Relaxed structures: Fm-3m CaO(100) on C2/m Y2Si2O7(110)

7 cells of CaO(100) on 3 of Y2Si2O7(110), with [01-3] along [1-1-2]; the film is strained by +3.6% and −4.7% in the plane and +0.7% along its normal. The learned potential PET-MAD placed the film on the substrate, for up to three pairs of terminations. DFT then relaxed up to 6 Å on each side of the interface, with the rest of the substrate held and the rest of the film rigid, and the same atoms of each slab alone.

The interface (56 Ca, 140 O, 24 Si and 24 Y atoms), relaxed in r2SCAN+rVV10:
244
Lattice="-5.4169 5.6056 0 -8.7362 -5.6056 0 0 0 53.76" pbc="T T F"
O -9.128 -2.878 7.111
O -9.827 2.728 7.111
O -5.109 2.728 7.111
O -11.315 0.401 7.372
O -6.598 0.401 7.372
O -1.88 0.401 7.372
Y -12.317 -1.481 7.722
Y -7.6 -1.481 7.722
Y -2.882 -1.481 7.722
Si -9.954 -3.903 8.055
Si -10.653 1.703 8.055
Si -5.935 1.703 8.055
O -11.086 -2.922 8.782
O -6.369 -2.922 8.782
O -7.068 2.684 8.782
O -9.001 -4.424 9.312
O -9.7 1.182 9.312
O -4.983 1.182 9.312
O -13.012 -1.078 9.724
O -8.294 -1.078 9.724
O -3.577 -1.078 9.724
Si -13.89 0.114 10.431
Si -9.172 0.114 10.431
Si -4.455 0.114 10.431
Y -11.562 -2.514 10.925
Y -6.844 -2.514 10.925
Y -7.544 3.091 10.925
O -10.412 -0.574 11.223
O -5.694 -0.574 11.223
O -0.977 -0.574 11.223
O -7.557 -4.586 11.431
O -8.256 1.02 11.431
O -3.538 1.02 11.431
O -10.114 -3.242 12.575
O -5.396 -3.242 12.575
O -7.99 -1.589 12.605
O -3.272 -1.589 12.605
O -6.095 2.363 12.575
O -3.971 4.017 12.605
Y -11.533 0.287 13.003
Y -6.815 0.287 13.003
Y -2.098 0.287 13.003
Si -9.19 -2.243 13.476
Si -4.472 -2.243 13.476
Si -5.171 3.362 13.476
O -10.114 -1.099 14.185
O -5.396 -1.099 14.185
O -6.095 4.506 14.185
O -8.475 -3.125 14.651
O -9.174 2.48 14.651
O -4.457 2.48 14.651
O -12.253 0.454 15.117
O -7.535 0.454 15.117
O -2.818 0.454 15.117
Si -7.76 -4.007 15.826
Si -8.46 1.598 15.826
Si -3.742 1.598 15.826
Y -10.834 -0.932 16.298
Y -6.116 -0.932 16.298
Y -6.815 4.674 16.298
O -8.96 -4.662 16.697
O -6.836 -3.008 16.727
O -9.659 0.944 16.697
O -4.942 0.944 16.697
O -7.535 2.597 16.727
O -2.818 2.597 16.727
O -9.415 -1.68 17.959
O -4.697 -1.68 17.959
O -12.008 -0.026 17.988
O -7.291 -0.026 17.988
O -2.573 -0.026 17.988
O -5.396 3.926 17.959
Y -10.135 -3.756 18.387
Y -10.834 1.849 18.387
Y -6.116 1.849 18.387
Si -13.208 -0.68 18.86
Si -8.49 -0.68 18.86
Si -3.773 -0.68 18.86
O -8.715 -5.142 19.568
O -9.415 0.463 19.568
O -4.697 0.463 19.568
O -12.493 -1.563 20.034
O -7.776 -1.563 20.034
O -3.058 -1.563 20.034
O -6.137 -3.588 20.501
O -6.836 2.017 20.501
O -2.119 2.017 20.501
Si -11.779 -2.445 21.209
Si -7.061 -2.445 21.209
Si -7.76 3.161 21.209
Y -10.135 0.631 21.682
Y -5.417 0.631 21.682
Y -0.699 0.631 21.682
O -8.261 -3.099 22.08
O -10.855 -1.446 22.11
O -6.137 -1.446 22.11
O -8.96 2.506 22.08
O -4.242 2.506 22.08
O -6.836 4.16 22.11
O -3.957 -0.128 23.22
O -13.488 -0.118 23.253
O -8.647 -0.061 23.273
O -1.807 1.534 23.396
O -11.313 1.432 23.508
O -6.569 1.595 23.463
Y -9.37 -2.16 23.712
Y -4.712 -2.187 23.709
Y -5.357 3.42 23.866
Si -2.936 0.69 24.186
Si -12.58 0.764 24.28
Si -7.845 0.966 24.268
O -2.167 -0.507 25.044
O -8.816 2.079 24.961
O -8.038 -3.707 25.071
O -3.772 1.776 25.073
O -12.107 -0.51 25.269
O -7.234 0.156 25.533
O -5.498 -1.807 25.718
O -9.66 -1.407 25.733
O -5.799 3.542 26.21
Si -10.985 -0.787 26.441
Si -1.59 -0.975 26.537
Si -6.387 -0.722 26.57
Y -9.79 2.513 27.016
Y -8.952 -3.128 27.087
Y -4.274 2.085 27.137
O -1.057 0.377 27.28
O -10.856 0.586 27.273
O -11.299 -2.078 27.415
O -2.777 -1.679 27.372
O -5.337 0.19 27.399
O -7.37 -1.609 27.498
O -5.037 -2.744 29.214
O -3.533 1.606 29.339
O -8.802 -3.299 29.377
Ca -4.259 -0.567 29.445
Ca -11.709 0.934 29.53
Ca -0.95 0.157 29.622
Ca -10.971 -2.112 29.744
Ca -7.66 -1.248 29.719
O -13.048 -0.92 29.901
O -9.705 -0.179 29.974
O -6.54 0.679 30.032
Ca -8.517 1.839 29.992
Ca -5.505 2.691 30.042
O -7.491 3.873 30.082
O -11.918 1.098 32.146
Ca -8.67 -3.353 32.159
Ca -5.391 -2.548 32.233
O -10.85 -2.188 32.177
O -7.534 -1.411 32.193
Ca -13.021 -0.897 32.203
O -4.312 -0.549 32.22
Ca -9.761 -0.163 32.225
O -1.057 0.317 32.2
Ca -3.216 1.44 32.225
Ca -6.438 0.601 32.261
O -8.693 1.875 32.278
O -5.328 2.645 32.284
Ca -7.593 3.921 32.276
O -8.673 -3.347 34.622
O -5.403 -2.547 34.622
Ca -10.845 -2.146 34.622
Ca -7.575 -1.345 34.622
O -13.017 -0.945 34.622
Ca -4.305 -0.545 34.622
O -9.747 -0.144 34.622
Ca -1.035 0.256 34.622
O -6.477 0.656 34.622
Ca -11.918 1.057 34.622
O -3.207 1.457 34.622
Ca -8.649 1.858 34.622
Ca -5.379 2.658 34.622
O -7.55 3.86 34.622
Ca -8.673 -3.347 37.035
Ca -5.403 -2.547 37.035
O -10.845 -2.146 37.035
O -7.575 -1.345 37.035
Ca -13.017 -0.945 37.035
O -4.305 -0.545 37.035
Ca -9.747 -0.144 37.035
O -1.035 0.256 37.035
Ca -6.477 0.656 37.035
O -11.918 1.057 37.035
Ca -3.207 1.457 37.035
O -8.649 1.858 37.035
O -5.379 2.658 37.035
Ca -7.55 3.86 37.035
O -8.673 -3.347 39.449
O -5.403 -2.547 39.449
Ca -10.845 -2.146 39.449
Ca -7.575 -1.345 39.449
O -13.017 -0.945 39.449
Ca -4.305 -0.545 39.449
O -9.747 -0.144 39.449
Ca -1.035 0.256 39.449
O -6.477 0.656 39.449
Ca -11.918 1.057 39.449
O -3.207 1.457 39.449
Ca -8.649 1.858 39.449
Ca -5.379 2.658 39.449
O -7.55 3.86 39.449
Ca -8.673 -3.347 41.863
Ca -5.403 -2.547 41.863
O -10.845 -2.146 41.863
O -7.575 -1.345 41.863
Ca -13.017 -0.945 41.863
O -4.305 -0.545 41.863
Ca -9.747 -0.144 41.863
O -1.035 0.256 41.863
Ca -6.477 0.656 41.863
O -11.918 1.057 41.863
Ca -3.207 1.457 41.863
O -8.649 1.858 41.863
O -5.379 2.658 41.863
Ca -7.55 3.86 41.863
O -8.676 -3.345 44.256
O -5.407 -2.544 44.256
Ca -10.84 -2.148 44.266
Ca -7.57 -1.347 44.266
O -13.02 -0.942 44.256
Ca -4.3 -0.546 44.266
O -9.75 -0.142 44.256
Ca -1.03 0.255 44.266
O -6.48 0.659 44.256
Ca -11.914 1.055 44.266
O -3.21 1.46 44.256
Ca -8.644 1.856 44.266
Ca -5.374 2.657 44.266
O -7.554 3.862 44.256
O -10.844 -2.148 46.614
O -7.574 -1.347 46.614
O -4.304 -0.546 46.614
O -1.034 0.254 46.614
O -11.918 1.055 46.614
O -8.648 1.856 46.614
O -5.378 2.657 46.614
Ca -8.672 -3.349 46.65
Ca -5.402 -2.549 46.65
Ca -13.015 -0.947 46.65
Ca -9.745 -0.146 46.65
Ca -6.476 0.655 46.65
Ca -3.206 1.455 46.65
Ca -7.549 3.858 46.65

The strained slab of Fm-3m CaO(100) alone (56 Ca and 56 O atoms), relaxed in r2SCAN+rVV10:
112
Lattice="-5.4169 5.6056 0 -8.7362 -5.6056 0 0 0 30.24" pbc="T T F"
O -8.673 -3.349 6.749
O -5.403 -2.548 6.749
Ca -10.843 -2.149 6.725
Ca -7.573 -1.348 6.725
O -13.016 -0.947 6.749
Ca -4.303 -0.547 6.725
O -9.746 -0.146 6.749
Ca -1.033 0.254 6.725
O -6.476 0.655 6.749
Ca -11.917 1.055 6.725
O -3.206 1.456 6.749
Ca -8.647 1.855 6.725
Ca -5.377 2.656 6.725
O -7.55 3.858 6.749
Ca -8.672 -3.349 9.099
Ca -5.402 -2.549 9.099
O -10.844 -2.148 9.089
O -7.574 -1.347 9.089
Ca -13.015 -0.947 9.099
O -4.304 -0.546 9.089
Ca -9.745 -0.146 9.099
O -1.034 0.255 9.089
Ca -6.475 0.655 9.099
O -11.918 1.056 9.089
Ca -3.205 1.455 9.099
O -8.648 1.856 9.089
O -5.378 2.657 9.089
Ca -7.549 3.858 9.099
O -8.672 -3.349 11.497
O -5.402 -2.548 11.497
Ca -10.844 -2.147 11.497
Ca -7.574 -1.347 11.497
O -13.016 -0.946 11.497
Ca -4.304 -0.546 11.497
O -9.746 -0.145 11.497
Ca -1.034 0.255 11.497
O -6.476 0.655 11.497
Ca -11.918 1.056 11.497
O -3.206 1.456 11.497
Ca -8.648 1.857 11.497
Ca -5.378 2.657 11.497
O -7.549 3.859 11.497
Ca -8.672 -3.349 13.911
Ca -5.402 -2.548 13.911
O -10.844 -2.147 13.911
O -7.574 -1.347 13.911
Ca -13.016 -0.946 13.911
O -4.304 -0.546 13.911
Ca -9.746 -0.145 13.911
O -1.034 0.255 13.911
Ca -6.476 0.655 13.911
O -11.918 1.056 13.911
Ca -3.206 1.456 13.911
O -8.648 1.857 13.911
O -5.378 2.657 13.911
Ca -7.549 3.859 13.911
O -8.672 -3.349 16.324
O -5.402 -2.548 16.324
Ca -10.844 -2.147 16.324
Ca -7.574 -1.347 16.324
O -13.016 -0.946 16.324
Ca -4.304 -0.546 16.324
O -9.746 -0.145 16.324
Ca -1.034 0.255 16.324
O -6.476 0.655 16.324
Ca -11.918 1.056 16.324
O -3.206 1.456 16.324
Ca -8.648 1.857 16.324
Ca -5.378 2.657 16.324
O -7.549 3.859 16.324
Ca -8.672 -3.349 18.738
Ca -5.402 -2.548 18.738
O -10.844 -2.147 18.738
O -7.574 -1.347 18.738
Ca -13.016 -0.946 18.738
O -4.304 -0.546 18.738
Ca -9.746 -0.145 18.738
O -1.034 0.255 18.738
Ca -6.476 0.655 18.738
O -11.918 1.056 18.738
Ca -3.206 1.456 18.738
O -8.648 1.857 18.738
O -5.378 2.657 18.738
Ca -7.549 3.859 18.738
O -8.675 -3.346 21.132
O -5.406 -2.545 21.132
Ca -10.839 -2.149 21.141
Ca -7.569 -1.348 21.141
O -13.019 -0.943 21.132
Ca -4.299 -0.547 21.141
O -9.749 -0.143 21.132
Ca -1.03 0.253 21.141
O -6.479 0.658 21.132
Ca -11.913 1.054 21.141
O -3.209 1.459 21.132
Ca -8.643 1.855 21.141
Ca -5.373 2.656 21.141
O -7.553 3.861 21.132
Ca -8.671 -3.35 23.526
Ca -5.401 -2.55 23.526
O -10.843 -2.149 23.489
O -7.573 -1.348 23.489
Ca -13.014 -0.948 23.526
O -4.303 -0.548 23.489
Ca -9.744 -0.147 23.526
O -1.034 0.253 23.489
Ca -6.474 0.653 23.526
O -11.917 1.054 23.489
Ca -3.205 1.454 23.526
O -8.647 1.855 23.489
O -5.377 2.656 23.489
Ca -7.548 3.857 23.526
